Relaxed structures: P6/mmm BaAg5(11-21) on Im-3m Ra(100)

1 cell of BaAg5(11-21) on 2 of Ra(100), with [2-1-1-3] along [01-1]; the film is strained by +3.0% and −3.7% in the plane and +0.6% along its normal. The learned potential PET-MAD placed the film on the substrate, for up to three pairs of terminations. DFT then relaxed up to 6 Å on each side of the interface, with the rest of the substrate held and the rest of the film rigid, and the same atoms of each slab alone.

The interface (25 Ag, 5 Ba and 10 Ra atoms), relaxed in r2SCAN+rVV10:
40
Lattice="5.1969 5.1969 0 -5.1969 5.1969 0 0 0 38.4" pbc="T T F"
Ra 0.006 0.021 7.665
Ra 0.006 5.217 7.665
Ra -2.6 2.612 10.603
Ra 2.596 2.612 10.603
Ra 0 0 13.307
Ra 0 5.197 13.307
Ra -2.456 7.802 15.912
Ra 2.446 7.8 15.91
Ra -0.002 0.344 17.864
Ra -0.011 4.832 17.915
Ag -1.856 2.627 19.777
Ag 1.823 2.625 19.79
Ag 2.59 5.23 20.147
Ag -2.61 5.231 20.162
Ba -0.015 7.794 20.373
Ag -0.017 0.88 21.318
Ba -0.016 4.093 22.446
Ag -2.611 6.821 22.541
Ag 2.58 6.821 22.536
Ag -3.495 4.236 22.647
Ag 3.461 4.236 22.643
Ag -0.017 7.475 23.787
Ba -0.017 0.45 25.018
Ag -2.616 3.048 25.019
Ag 2.582 3.047 25.018
Ag -1.747 5.646 25.019
Ag 1.714 5.646 25.018
Ag -0.017 3.814 26.262
Ag -1.685 1.928 27.463
Ag 1.653 1.926 27.461
Ag -2.62 4.504 27.455
Ag 2.589 4.504 27.455
Ba -0.018 7.121 27.466
Ag -0.017 0.093 28.739
Ag -2.536 5.976 29.848
Ag 2.501 5.975 29.847
Ag -1.704 8.61 29.933
Ag 1.67 8.608 29.928
Ba -0.019 3.266 30.194
Ag -0.017 6.609 30.773

The strained slab of P6/mmm BaAg5(11-21) alone (25 Ag and 5 Ba atoms), relaxed in r2SCAN+rVV10:
30
Lattice="5.1969 5.1969 0 -5.1969 5.1969 0 0 0 24" pbc="T T F"
Ba -0.025 7.85 6.562
Ag -1.639 2.736 6.692
Ag 1.589 2.736 6.691
Ag -2.647 5.285 6.856
Ag 2.597 5.285 6.857
Ag -0.024 0.843 7.971
Ag -3.573 4.157 9.223
Ba -0.023 4.171 9.163
Ag 3.527 4.158 9.224
Ag -2.632 6.78 9.207
Ag 2.586 6.78 9.208
Ag -0.023 7.427 10.382
Ba -0.022 0.448 11.664
Ag -2.621 3.046 11.665
Ag 2.576 3.046 11.664
Ag -1.752 5.644 11.664
Ag 1.708 5.644 11.664
Ag -0.022 3.812 12.907
Ag -1.69 1.926 14.109
Ag 1.647 1.925 14.107
Ag -2.625 4.503 14.1
Ag 2.584 4.502 14.101
Ba -0.023 7.119 14.112
Ag -0.022 0.092 15.385
Ag -2.541 5.974 16.493
Ag 2.496 5.974 16.493
Ag -1.709 8.608 16.578
Ag 1.665 8.607 16.573
Ba -0.024 3.265 16.84
Ag -0.022 6.608 17.419

The interface (25 Ag, 5 Ba and 10 Ra atoms), relaxed in r2SCAN+rVV10:
40
Lattice="5.1969 5.1969 0 -5.1969 5.1969 0 0 0 38.4" pbc="T T F"
Ra 0.006 0.021 7.484
Ra 0.006 5.217 7.484
Ra -2.6 2.612 10.422
Ra 2.596 2.612 10.422
Ra 0 0 13.125
Ra 0 5.197 13.125
Ra -2.59 7.688 15.528
Ra -2.594 2.745 15.747
Ra 0.227 5.175 18.041
Ra 5 5.185 18.043
Ag -2.578 3.797 19.66
Ag -0.857 1.881 20.829
Ag 0.907 7.075 20.829
Ba -2.573 7.181 20.767
Ag -0.088 4.477 21.157
Ag 0.143 9.676 21.157
Ag 2.626 5.23 22.062
Ba -2.57 3.382 23.339
Ag -0.02 0.822 23.452
Ag 1.005 3.382 23.461
Ag 0.079 6.019 23.453
Ag -0.947 8.578 23.46
Ag -2.569 6.684 24.665
Ag 0.03 2.268 25.889
Ag -4.299 4.866 25.89
Ag -0.838 4.866 25.89
Ba 2.628 4.867 25.889
Ag 0.029 7.465 25.89
Ag -2.569 3.049 27.148
Ag -0.904 1.142 28.314
Ag 0.028 3.723 28.346
Ba -2.569 6.338 28.341
Ag 0.964 6.34 28.318
Ag 0.034 8.92 28.346
Ag 2.628 4.483 29.574
Ag 0.02 0.024 30.717
Ag 0.041 5.222 30.718
Ag 1.035 2.567 30.816
Ag -0.977 7.761 30.813
Ba -2.568 2.668 30.968

The strained slab of P6/mmm BaAg5(11-21) alone (25 Ag and 5 Ba atoms), relaxed in r2SCAN+rVV10:
30
Lattice="5.1969 5.1969 0 -5.1969 5.1969 0 0 0 24" pbc="T T F"
Ag -2.551 3.868 6.549
Ba -2.552 7.295 7.109
Ag -0.81 1.927 7.428
Ag 0.905 7.124 7.431
Ag -0.048 4.565 7.528
Ag 0.144 9.762 7.527
Ag 2.647 5.279 8.634
Ba -2.549 3.433 9.799
Ag 0.012 0.818 9.918
Ag 1.001 3.378 9.865
Ag 0.089 6.015 9.921
Ag -0.901 8.575 9.864
Ag -2.548 6.7 11.084
Ag 0.051 2.289 12.337
Ag -4.278 4.888 12.338
Ag -0.817 4.888 12.338
Ba 2.649 4.889 12.338
Ag 0.05 7.487 12.339
Ag -2.548 3.071 13.596
Ag -0.883 1.163 14.763
Ag 0.049 3.744 14.794
Ba -2.548 6.359 14.79
Ag 0.985 6.362 14.767
Ag 0.056 8.942 14.795
Ag 2.649 4.505 16.023
Ag 0.041 0.045 17.165
Ag 0.062 5.244 17.167
Ag 1.057 2.589 17.264
Ag -0.956 7.783 17.262
Ba -2.547 2.689 17.416
